Relaxed structures: Cmcm Ca3VN3(100) on Ia-3 In2O3(100)

2 cells of Ca3VN3(100) on 1 of In2O3(100), with [001] along [001]; the film is strained by +0.6% and −1.6% in the plane and +0.7% along its normal. The learned potential PET-MAD placed the film on the substrate, for up to three pairs of terminations. DFT then relaxed up to 6 Å on each side of the interface, with the rest of the substrate held and the rest of the film rigid, and the same atoms of each slab alone.

The interface (72 Ca, 64 In, 72 N, 96 O and 24 V atoms), relaxed in r2SCAN+rVV10:
328
Lattice="10.1503 0 0 0 10.1503 0 0 0 60.48" pbc="T T F"
O 9.063 6.175 6.661
In 9.81 7.582 7.869
In 8.007 5.124 8.078
In 4.911 7.549 8.187
O 1.586 8.314 8.313
In 2.464 0.05 8.401
O 6.762 7.004 8.421
O 3.758 1.6 8.766
O 9.254 3.575 8.876
O 6.848 0.972 8.96
O 3.711 6.112 8.967
O 8.887 9.05 8.957
O 6.502 4.15 9.15
O 4.014 9.008 9.268
O 1.096 1.173 9.411
O 9.12 6.37 9.54
In 7.719 2.528 9.987
In 5.231 0.528 10.101
In 2.558 7.486 10.215
In 2.567 2.405 10.332
In 5.186 5.231 10.3
In 7.685 7.775 10.264
In 10.044 4.728 10.412
In 10.078 9.917 10.386
O 3.969 3.799 11.204
O 1.167 6.225 11.223
O 6.163 8.992 11.182
O 9.011 1.278 11.275
O 6.661 6.248 11.52
O 1.588 8.976 11.467
O 3.58 1.018 11.582
O 6.303 1.668 11.643
O 1.238 3.496 11.575
O 8.538 3.937 11.646
O 3.912 6.586 11.668
O 8.939 8.676 11.8
In 7.537 0.091 12.445
In 2.576 5.068 12.454
In 4.767 2.494 12.802
In 9.784 2.545 12.801
In 0.34 7.61 12.783
In 5.429 7.638 12.751
In 7.593 5.089 13.118
In 2.547 10.12 13.108
O 1.201 1.568 13.881
O 6.276 3.507 13.881
O 8.949 6.643 13.881
O 3.874 8.582 13.881
O 8.582 1.111 13.971
O 3.507 3.964 13.971
O 1.568 6.186 13.971
O 6.643 9.04 13.971
O 3.964 1.201 14.338
O 9.04 3.874 14.338
O 6.186 6.276 14.338
O 1.111 8.949 14.338
In 0 0.34 15.308
In 2.538 2.538 15.308
In 7.613 2.538 15.308
In 5.075 4.735 15.308
In 0 5.415 15.308
In 2.538 7.613 15.308
In 7.613 7.613 15.308
In 5.075 9.81 15.308
O 6.186 1.201 16.278
O 1.111 3.874 16.278
O 3.964 6.276 16.278
O 9.04 8.949 16.278
O 1.568 1.111 16.645
O 6.643 3.964 16.645
O 8.582 6.186 16.645
O 3.507 9.04 16.645
O 8.949 1.568 16.735
O 3.874 3.507 16.735
O 1.201 6.643 16.735
O 6.276 8.582 16.735
In 7.613 0 17.505
In 2.538 5.075 17.505
In 0.34 2.538 17.846
In 5.415 2.538 17.846
In 4.735 7.613 17.846
In 9.81 7.613 17.846
In 2.538 0 18.186
In 7.613 5.075 18.186
O 6.643 1.111 19.047
O 3.874 1.568 18.956
O 8.949 3.507 18.956
O 1.568 3.964 19.047
O 3.507 6.186 19.047
O 6.276 6.643 18.956
O 1.201 8.582 18.956
O 8.582 9.04 19.047
O 1.111 1.201 19.413
O 6.186 3.874 19.413
O 9.04 6.276 19.413
O 3.964 8.949 19.413
In 5.075 0.34 20.383
In 2.538 2.538 20.383
In 7.613 2.538 20.383
In 0 4.735 20.383
In 5.075 5.415 20.383
In 2.538 7.613 20.383
In 7.613 7.613 20.383
In 0 9.81 20.383
O 9.04 1.201 21.353
O 3.964 3.874 21.353
O 1.111 6.276 21.353
O 6.186 8.949 21.353
O 3.507 1.111 21.72
O 8.582 3.964 21.72
O 6.643 6.186 21.72
O 1.568 9.04 21.72
O 6.276 1.568 21.81
O 1.201 3.507 21.81
O 3.874 6.643 21.81
O 8.949 8.582 21.81
In 7.61 0.042 22.568
In 2.567 5.04 22.554
In 4.711 2.501 22.923
In 9.837 2.519 22.928
In 0.359 7.637 22.921
In 5.379 7.679 22.883
In 7.66 5.155 23.225
In 2.503 10.143 23.288
O 6.279 3.598 23.829
O 1.635 6.203 24.02
O 3.831 8.565 24.03
O 8.568 1.154 24.143
O 1.184 1.533 24.104
O 6.555 9.186 24.111
O 3.504 3.88 24.176
O 8.984 6.697 24.197
O 9.053 3.935 24.42
O 6.246 6.441 24.418
O 3.942 1.149 24.518
O 1.054 8.945 24.524
In 5.093 4.882 25.206
In 7.544 2.66 25.339
In 0.187 5.32 25.295
In 7.626 7.876 25.353
In 10.083 0.335 25.54
In 2.529 7.567 25.472
In 2.592 2.366 25.614
In 5.004 9.757 25.568
O 6.068 1.339 26.343
O 1.204 3.778 26.269
O 3.842 6.026 26.393
O 6.6 4.226 26.474
O 8.809 9.154 26.594
O 0.989 6.638 26.696
O 3.544 8.879 26.804
O 8.82 1.862 26.91
O 1.433 0.99 26.982
O 6.348 8.413 26.969
O 3.518 3.069 27.557
In 7.379 0.459 27.733
In 2.481 4.976 27.666
In 5.668 3.019 27.924
In 0.321 2.5 27.999
Ca 4.752 7.329 28.132
Ca 2.116 9.37 28.38
Ca 7.956 8.105 28.637
O 0.665 4.417 28.749
Ca 0.417 6.645 28.795
N 2.704 6.76 29.098
N 10.045 8.801 29.484
Ca 3.151 2.148 29.9
N 6.468 6.678 30.048
N 3.738 9.999 30.027
N 0.325 1.716 30.184
V 5.341 0.097 30.594
Ca 7.913 2.077 30.565
V 0.122 10.063 30.64
V 2.826 6.067 30.745
N 5.5 1.828 30.767
N 3.089 4.332 30.827
Ca 5.534 4.309 30.761
Ca 0.387 4.051 30.87
V 7.899 6.116 30.911
N 8.038 4.356 30.96
N 2.944 6.931 32.317
Ca 2.931 9.469 32.309
N 5.517 9.553 32.255
Ca 5.439 7.092 32.382
N 0.368 9.571 32.354
N 8.059 6.871 32.509
Ca 0.411 7.092 32.483
Ca 7.976 9.381 32.517
Ca 0.45 1.821 33.045
Ca 5.453 1.882 33.085
Ca 2.982 4.154 33.144
N 2.908 1.786 33.296
N 8.047 1.765 33.255
Ca 8.041 4.172 33.258
N 0.448 4.261 33.333
N 5.506 4.314 33.305
V 2.948 1.094 34.927
V 8.023 1.094 34.927
V 0.428 5.077 34.927
V 5.503 5.077 34.927
N 0.402 6.883 34.927
N 5.477 6.883 34.927
Ca 2.951 7.054 34.928
Ca 8.026 7.054 34.928
Ca 0.419 9.271 34.927
Ca 5.495 9.271 34.927
N 2.962 9.44 34.927
N 8.037 9.44 34.927
N 2.948 1.821 36.583
N 8.023 1.821 36.583
N 0.418 4.356 36.586
N 5.493 4.356 36.586
Ca 0.407 1.916 36.761
Ca 5.483 1.916 36.761
Ca 2.964 4.262 36.761
Ca 8.039 4.262 36.761
Ca 0.409 6.989 37.369
Ca 5.484 6.989 37.369
Ca 2.965 9.337 37.37
Ca 8.04 9.337 37.37
N 2.945 6.896 37.546
N 8.02 6.896 37.546
N 0.422 9.427 37.546
N 5.497 9.427 37.546
V 0.428 0.002 39.203
V 5.503 0.002 39.203
N 0.402 1.808 39.202
N 5.477 1.808 39.202
Ca 2.951 1.979 39.204
Ca 8.026 1.979 39.204
Ca 0.419 4.195 39.203
Ca 5.495 4.195 39.203
N 2.962 4.364 39.203
N 8.037 4.364 39.203
V 2.948 6.169 39.203
V 8.023 6.169 39.203
N 2.948 6.896 40.859
N 8.023 6.896 40.859
N 0.418 9.431 40.862
N 5.493 9.431 40.862
Ca 0.407 6.991 41.036
Ca 5.483 6.991 41.036
Ca 2.964 9.337 41.037
Ca 8.039 9.337 41.037
Ca 0.409 1.914 41.645
Ca 5.484 1.914 41.645
Ca 2.965 4.262 41.646
Ca 8.04 4.262 41.646
N 2.945 1.821 41.822
N 8.02 1.821 41.822
N 0.422 4.352 41.821
N 5.497 4.352 41.821
V 2.948 1.094 43.479
V 8.023 1.094 43.479
V 0.428 5.077 43.479
V 5.503 5.077 43.479
N 0.402 6.883 43.478
N 5.477 6.883 43.478
Ca 2.951 7.054 43.48
Ca 8.026 7.054 43.48
Ca 0.419 9.271 43.479
Ca 5.495 9.271 43.479
N 2.962 9.44 43.479
N 8.037 9.44 43.479
N 2.948 1.821 45.135
N 8.023 1.821 45.135
N 0.418 4.356 45.138
N 5.493 4.356 45.138
Ca 0.407 1.916 45.312
Ca 5.483 1.916 45.312
Ca 2.964 4.262 45.313
Ca 8.039 4.262 45.313
Ca 0.409 6.989 45.92
Ca 5.484 6.989 45.92
Ca 2.965 9.337 45.922
Ca 8.04 9.337 45.922
N 2.945 6.896 46.098
N 8.02 6.896 46.098
N 0.422 9.427 46.097
N 5.497 9.427 46.097
V 0.428 0.002 47.755
V 5.503 0.002 47.755
N 0.402 1.808 47.754
N 5.477 1.808 47.754
Ca 2.951 1.979 47.756
Ca 8.026 1.979 47.756
Ca 0.419 4.195 47.754
Ca 5.495 4.195 47.754
N 2.962 4.364 47.755
N 8.037 4.364 47.755
V 2.948 6.169 47.754
V 8.023 6.169 47.754
N 2.948 6.903 49.396
N 8.023 6.903 49.396
N 0.419 9.413 49.394
N 5.494 9.413 49.394
Ca 0.414 6.964 49.54
Ca 5.489 6.964 49.54
Ca 2.957 9.358 49.538
Ca 8.032 9.358 49.538
Ca 0.413 1.93 50.176
Ca 5.488 1.93 50.176
Ca 2.954 4.244 50.179
Ca 8.029 4.244 50.179
N 2.95 1.799 50.337
N 8.025 1.799 50.337
N 0.416 4.372 50.344
N 5.491 4.372 50.344
N 0.406 6.903 51.909
N 5.481 6.903 51.909
Ca 2.952 7.114 51.902
Ca 8.027 7.114 51.902
Ca 0.415 9.208 51.897
Ca 5.49 9.208 51.897
N 2.947 9.42 51.903
N 8.022 9.42 51.903
V 2.949 1.056 51.995
V 8.024 1.056 51.995
V 0.413 5.115 52
V 5.488 5.115 52
N 2.934 1.932 53.541
N 8.009 1.932 53.541
N 0.392 4.235 53.543
N 5.467 4.235 53.543
Ca 0.404 2.033 53.83
Ca 5.479 2.033 53.83
Ca 2.943 4.136 53.841
Ca 8.018 4.136 53.841

The strained slab of Cmcm Ca3VN3(100) alone (72 Ca, 72 N and 24 V atoms), relaxed in r2SCAN+rVV10:
168
Lattice="10.1503 0 0 0 10.1503 0 0 0 38.4" pbc="T T F"
Ca 0.413 7.087 6.7
Ca 5.489 7.087 6.7
Ca 2.952 9.211 6.698
Ca 8.027 9.211 6.698
N 2.942 6.991 6.954
N 8.018 6.991 6.954
N 0.404 9.307 6.952
N 5.479 9.307 6.952
V 0.419 0.034 8.515
V 5.494 0.034 8.515
V 2.956 6.114 8.516
V 8.031 6.114 8.516
N 0.415 1.819 8.605
N 5.49 1.819 8.605
N 2.954 4.329 8.606
N 8.029 4.329 8.606
Ca 2.957 2.021 8.652
Ca 8.032 2.021 8.651
Ca 0.42 4.127 8.652
Ca 5.495 4.127 8.652
N 2.954 6.851 10.176
N 8.029 6.851 10.176
N 0.42 9.447 10.174
N 5.495 9.447 10.174
Ca 0.417 6.988 10.334
Ca 5.492 6.988 10.334
Ca 2.958 9.309 10.333
Ca 8.033 9.309 10.333
Ca 0.417 1.865 10.997
Ca 5.492 1.865 10.997
Ca 2.961 4.282 10.998
Ca 8.036 4.282 10.998
N 2.955 1.821 11.143
N 8.03 1.821 11.143
N 0.422 4.324 11.144
N 5.497 4.324 11.144
V 2.95 1.082 12.783
V 8.025 1.082 12.783
V 0.43 5.065 12.784
V 5.505 5.065 12.784
N 0.404 6.871 12.783
N 5.479 6.871 12.783
Ca 2.953 7.043 12.785
Ca 8.028 7.043 12.785
Ca 0.422 9.259 12.783
Ca 5.497 9.259 12.783
N 2.964 9.428 12.784
N 8.039 9.428 12.784
N 2.95 1.81 14.44
N 8.026 1.81 14.44
N 0.42 4.345 14.443
N 5.495 4.345 14.443
Ca 0.41 1.904 14.617
Ca 5.485 1.904 14.617
Ca 2.966 4.25 14.618
Ca 8.041 4.25 14.618
Ca 0.411 6.977 15.225
Ca 5.486 6.977 15.225
Ca 2.968 9.325 15.226
Ca 8.043 9.325 15.226
N 2.947 6.885 15.403
N 8.022 6.885 15.403
N 0.424 9.416 15.402
N 5.499 9.416 15.402
N 0.404 1.796 17.059
N 5.479 1.796 17.059
Ca 2.953 1.968 17.061
Ca 8.028 1.968 17.061
Ca 0.422 4.184 17.059
Ca 5.497 4.184 17.059
N 2.964 4.353 17.059
N 8.039 4.353 17.059
V 2.95 6.157 17.059
V 8.025 6.157 17.059
V 0.43 10.14 17.06
V 5.505 10.14 17.06
N 2.95 6.885 18.716
N 8.026 6.885 18.716
N 0.42 9.42 18.719
N 5.495 9.42 18.719
Ca 0.41 6.979 18.893
Ca 5.485 6.979 18.893
Ca 2.966 9.325 18.894
Ca 8.041 9.325 18.894
Ca 0.411 1.902 19.501
Ca 5.486 1.902 19.501
Ca 2.968 4.25 19.502
Ca 8.043 4.25 19.502
N 2.947 1.81 19.679
N 8.022 1.81 19.679
N 0.424 4.34 19.678
N 5.499 4.34 19.678
V 2.95 1.082 21.335
V 8.025 1.082 21.335
V 0.43 5.065 21.335
V 5.505 5.065 21.335
N 0.404 6.871 21.335
N 5.479 6.871 21.335
Ca 2.953 7.043 21.337
Ca 8.028 7.043 21.337
Ca 0.422 9.259 21.335
Ca 5.497 9.259 21.335
N 2.964 9.428 21.335
N 8.039 9.428 21.335
N 2.95 1.81 22.992
N 8.026 1.81 22.992
N 0.42 4.345 22.995
N 5.495 4.345 22.995
Ca 0.41 1.904 23.169
Ca 5.485 1.904 23.169
Ca 2.966 4.25 23.169
Ca 8.041 4.25 23.169
Ca 0.411 6.977 23.777
Ca 5.486 6.977 23.777
Ca 2.968 9.325 23.778
Ca 8.043 9.325 23.778
N 2.947 6.885 23.955
N 8.022 6.885 23.955
N 0.424 9.416 23.954
N 5.499 9.416 23.954
N 0.404 1.796 25.611
N 5.479 1.796 25.611
Ca 2.953 1.968 25.613
Ca 8.028 1.968 25.613
Ca 0.422 4.184 25.611
Ca 5.497 4.184 25.611
N 2.964 4.353 25.611
N 8.039 4.353 25.611
V 2.95 6.157 25.611
V 8.025 6.157 25.611
V 0.43 10.14 25.611
V 5.505 10.14 25.611
N 2.95 6.892 27.252
N 8.025 6.892 27.252
N 0.421 9.402 27.25
N 5.496 9.402 27.25
Ca 0.417 6.952 27.396
Ca 5.492 6.952 27.396
Ca 2.96 9.346 27.394
Ca 8.035 9.346 27.394
Ca 0.415 1.919 28.032
Ca 5.491 1.919 28.032
Ca 2.957 4.232 28.036
Ca 8.032 4.232 28.036
N 2.952 1.787 28.193
N 8.027 1.787 28.193
N 0.418 4.36 28.201
N 5.493 4.36 28.201
N 0.408 6.891 29.765
N 5.484 6.891 29.765
Ca 2.954 7.102 29.758
Ca 8.029 7.102 29.758
Ca 0.418 9.196 29.754
Ca 5.493 9.196 29.754
N 2.949 9.408 29.76
N 8.024 9.408 29.76
V 2.952 1.045 29.851
V 8.027 1.045 29.851
V 0.415 5.104 29.856
V 5.491 5.104 29.856
N 2.936 1.92 31.398
N 8.011 1.92 31.398
N 0.394 4.224 31.399
N 5.469 4.224 31.399
Ca 0.406 2.021 31.687
Ca 5.481 2.021 31.687
Ca 2.946 4.125 31.697
Ca 8.021 4.125 31.697

The interface (72 Ca, 64 In, 72 N, 96 O and 24 V atoms), relaxed in r2SCAN+rVV10:
328
Lattice="10.1503 0 0 0 10.1503 0 0 0 61.44" pbc="T T F"
O 6.409 3.886 6.895
O 8.836 6.259 6.895
In 5.575 2.577 8.103
In 7.619 5.078 8.127
In 9.663 7.572 8.104
In 2.544 0 8.656
O 3.721 1.761 8.797
O 1.368 8.387 8.795
O 8.963 3.626 9.138
O 6.267 6.527 9.135
O 6.556 1.081 9.162
O 8.681 9.07 9.159
O 1.162 1.143 9.642
O 3.92 9.009 9.648
O 6.185 3.774 9.745
O 9.039 6.376 9.742
In 7.704 2.471 10.407
In 7.526 7.684 10.405
In 5.189 0.315 10.509
In 10.041 9.839 10.509
In 2.545 2.448 10.559
In 9.93 4.764 10.591
In 5.3 5.39 10.587
In 2.536 7.704 10.56
O 3.901 3.886 11.423
O 1.177 6.267 11.425
O 9.044 1.218 11.509
O 6.186 8.935 11.509
O 3.561 1.08 11.815
O 1.169 3.529 11.762
O 3.909 6.622 11.762
O 1.516 9.072 11.814
O 8.54 3.906 11.942
O 6.691 6.246 11.94
O 6.309 1.545 11.966
O 8.921 8.608 11.966
In 7.613 0.001 12.725
In 2.538 5.075 12.671
In 4.769 2.532 13.028
In 9.796 2.534 13.045
In 0.306 7.62 13.029
In 5.43 7.617 13.044
In 2.538 0 13.388
In 7.613 5.076 13.418
O 1.201 1.568 14.147
O 6.276 3.507 14.147
O 8.949 6.643 14.147
O 3.874 8.582 14.147
O 8.582 1.111 14.237
O 3.507 3.964 14.237
O 1.568 6.186 14.237
O 6.643 9.04 14.237
O 3.964 1.201 14.604
O 9.04 3.874 14.604
O 6.186 6.276 14.604
O 1.111 8.949 14.604
In 0 0.34 15.573
In 2.538 2.538 15.573
In 7.613 2.538 15.573
In 5.075 4.735 15.573
In 0 5.415 15.573
In 2.538 7.613 15.573
In 7.613 7.613 15.573
In 5.075 9.81 15.573
O 6.186 1.201 16.543
O 1.111 3.874 16.543
O 3.964 6.276 16.543
O 9.04 8.949 16.543
O 1.568 1.111 16.91
O 6.643 3.964 16.91
O 8.582 6.186 16.91
O 3.507 9.04 16.91
O 8.949 1.568 17
O 3.874 3.507 17
O 1.201 6.643 17
O 6.276 8.582 17
In 7.613 0 17.771
In 2.538 5.075 17.771
In 0.34 2.538 18.111
In 5.415 2.538 18.111
In 4.735 7.613 18.111
In 9.81 7.613 18.111
In 2.538 0 18.451
In 7.613 5.075 18.451
O 3.874 1.568 19.222
O 8.949 3.507 19.222
O 6.276 6.643 19.222
O 1.201 8.582 19.222
O 6.643 1.111 19.312
O 1.568 3.964 19.312
O 3.507 6.186 19.312
O 8.582 9.04 19.312
O 1.111 1.201 19.679
O 6.186 3.874 19.679
O 9.04 6.276 19.679
O 3.964 8.949 19.679
In 5.075 0.34 20.649
In 2.538 2.538 20.649
In 7.613 2.538 20.649
In 0 4.735 20.649
In 5.075 5.415 20.649
In 2.538 7.613 20.649
In 7.613 7.613 20.649
In 0 9.81 20.649
O 9.04 1.201 21.618
O 3.964 3.874 21.618
O 1.111 6.276 21.618
O 6.186 8.949 21.618
O 3.507 1.111 21.985
O 8.582 3.964 21.985
O 6.643 6.186 21.985
O 1.568 9.04 21.985
O 6.276 1.568 22.075
O 1.201 3.507 22.075
O 3.874 6.643 22.075
O 8.949 8.582 22.075
In 7.615 0.005 22.829
In 2.537 5.078 22.786
In 0.363 7.62 23.13
In 4.715 2.513 23.162
In 9.811 2.551 23.171
In 5.394 7.596 23.205
In 7.585 5.029 23.529
In 2.565 10.143 23.508
O 1.206 1.543 24.288
O 3.43 3.896 24.298
O 1.614 6.236 24.299
O 9.002 6.622 24.333
O 3.89 8.637 24.386
O 6.64 9.055 24.44
O 8.609 1.103 24.452
O 6.246 3.403 24.468
O 9.033 3.889 24.723
O 1.111 8.96 24.734
O 3.943 1.238 24.815
O 6.209 6.206 24.768
In 4.921 4.614 25.621
In 0.126 5.437 25.607
In 7.74 7.666 25.577
In 0.037 0.317 25.68
In 2.428 2.569 25.705
In 2.479 7.658 25.715
In 5.134 9.964 25.734
In 7.634 2.462 25.779
O 3.849 6.207 26.4
O 1.049 3.915 26.627
O 6.613 0.831 26.921
O 9.129 9.099 26.876
O 3.796 3.477 27.109
O 1.137 6.691 27.07
O 1.177 1.258 27.262
O 4.213 9.025 27.373
O 7 7.364 27.491
O 8.086 3.354 27.573
In 5.016 7.133 27.843
In 2.486 5.218 27.884
In 7.489 9.322 28.099
In 10.047 3.035 28.254
Ca 2.876 2.138 28.825
Ca 0.395 9.952 28.94
Ca 6.936 1.967 29.097
O 3.84 6.237 29.205
O 1.594 3.915 29.274
Ca 4.424 9.803 29.596
N 9.371 1.7 29.788
N 6.788 9.763 29.949
N 4.784 1.891 29.989
N 2.227 9.965 30.24
Ca 1.918 4.649 31.322
Ca 4.358 6.686 31.3
Ca 9.52 6.713 31.333
V 9.428 2.579 31.379
N 6.996 6.972 31.444
V 6.986 8.732 31.434
N 9.407 4.35 31.457
Ca 6.941 4.649 31.506
N 1.751 7.03 31.5
V 4.57 2.634 31.555
V 1.924 8.829 31.558
N 4.469 4.392 31.654
N 9.487 1.853 33.023
N 6.986 9.397 33.097
Ca 1.917 1.731 33.183
Ca 6.98 1.718 33.242
N 4.456 1.814 33.165
N 1.891 9.442 33.238
Ca 9.515 9.524 33.227
Ca 4.447 9.515 33.267
Ca 9.515 4.47 33.841
Ca 1.866 6.835 33.863
Ca 6.964 6.858 33.862
N 1.869 4.38 34.038
N 6.985 4.404 34.047
Ca 4.415 4.522 33.952
N 4.416 6.932 34.043
N 9.484 6.922 34.031
Ca 4.429 1.682 35.683
Ca 9.504 1.682 35.683
N 1.887 1.852 35.683
N 6.962 1.852 35.683
V 1.901 3.656 35.683
V 6.976 3.656 35.683
V 4.421 7.639 35.683
V 9.496 7.639 35.683
N 4.447 9.445 35.682
N 9.522 9.445 35.682
Ca 1.898 9.616 35.684
Ca 6.973 9.616 35.684
N 1.9 4.384 37.339
N 6.976 4.384 37.339
N 4.431 6.918 37.342
N 9.506 6.918 37.342
Ca 4.441 4.478 37.516
Ca 9.516 4.478 37.516
Ca 1.885 6.824 37.517
Ca 6.96 6.824 37.517
Ca 1.883 1.749 38.126
Ca 6.958 1.749 38.126
Ca 4.44 9.551 38.125
Ca 9.515 9.551 38.125
N 4.427 1.839 38.301
N 9.502 1.839 38.301
N 1.904 9.459 38.302
N 6.979 9.459 38.302
V 4.421 2.564 39.959
V 9.496 2.564 39.959
N 4.447 4.37 39.958
N 9.522 4.37 39.958
Ca 1.898 4.541 39.96
Ca 6.973 4.541 39.96
Ca 4.429 6.758 39.959
Ca 9.504 6.758 39.959
N 1.887 6.927 39.959
N 6.962 6.927 39.959
V 1.901 8.731 39.959
V 6.976 8.731 39.959
N 4.431 1.843 41.618
N 9.506 1.843 41.618
N 1.9 9.459 41.615
N 6.976 9.459 41.615
Ca 1.885 1.749 41.793
Ca 6.96 1.749 41.793
Ca 4.441 9.553 41.792
Ca 9.516 9.553 41.792
Ca 4.44 4.476 42.4
Ca 9.515 4.476 42.4
Ca 1.883 6.824 42.402
Ca 6.958 6.824 42.402
N 1.904 4.383 42.578
N 6.979 4.383 42.578
N 4.427 6.914 42.577
N 9.502 6.914 42.577
Ca 4.429 1.682 44.234
Ca 9.504 1.682 44.234
N 1.887 1.852 44.234
N 6.962 1.852 44.234
V 1.901 3.656 44.234
V 6.976 3.656 44.234
V 4.421 7.639 44.235
V 9.496 7.639 44.235
N 4.447 9.445 44.234
N 9.522 9.445 44.234
Ca 1.898 9.616 44.236
Ca 6.973 9.616 44.236
N 1.9 4.384 45.891
N 6.976 4.384 45.891
N 4.431 6.918 45.894
N 9.506 6.918 45.894
Ca 4.441 4.478 46.068
Ca 9.516 4.478 46.068
Ca 1.885 6.824 46.069
Ca 6.96 6.824 46.069
Ca 1.883 1.749 46.677
Ca 6.958 1.749 46.677
Ca 4.44 9.551 46.676
Ca 9.515 9.551 46.676
N 4.427 1.839 46.853
N 9.502 1.839 46.853
N 1.904 9.459 46.854
N 6.979 9.459 46.854
V 4.421 2.564 48.511
V 9.496 2.564 48.511
N 4.447 4.37 48.51
N 9.522 4.37 48.51
Ca 1.898 4.541 48.512
Ca 6.973 4.541 48.512
Ca 4.429 6.758 48.51
Ca 9.504 6.758 48.51
N 1.887 6.927 48.51
N 6.962 6.927 48.51
V 1.901 8.731 48.51
V 6.976 8.731 48.51
N 4.43 1.825 50.149
N 9.505 1.825 50.149
N 1.901 9.466 50.151
N 6.976 9.466 50.151
Ca 1.891 1.77 50.294
Ca 6.966 1.77 50.294
Ca 4.434 9.526 50.296
Ca 9.509 9.526 50.296
Ca 4.436 4.492 50.931
Ca 9.511 4.492 50.931
Ca 1.894 6.806 50.935
Ca 6.969 6.806 50.935
N 1.899 4.361 51.093
N 6.974 4.361 51.093
N 4.433 6.934 51.1
N 9.508 6.934 51.1
Ca 4.433 1.62 52.653
Ca 9.508 1.62 52.653
N 1.901 1.831 52.659
N 6.977 1.831 52.659
N 4.442 9.465 52.664
N 9.518 9.465 52.664
Ca 1.897 9.676 52.658
Ca 6.972 9.676 52.658
V 1.899 3.618 52.75
V 6.975 3.618 52.75
V 4.436 7.678 52.756
V 9.511 7.678 52.756
N 1.915 4.494 54.297
N 6.99 4.494 54.297
N 4.457 6.797 54.299
N 9.532 6.797 54.299
Ca 4.445 4.595 54.586
Ca 9.52 4.595 54.586
Ca 1.905 6.699 54.596
Ca 6.98 6.699 54.596
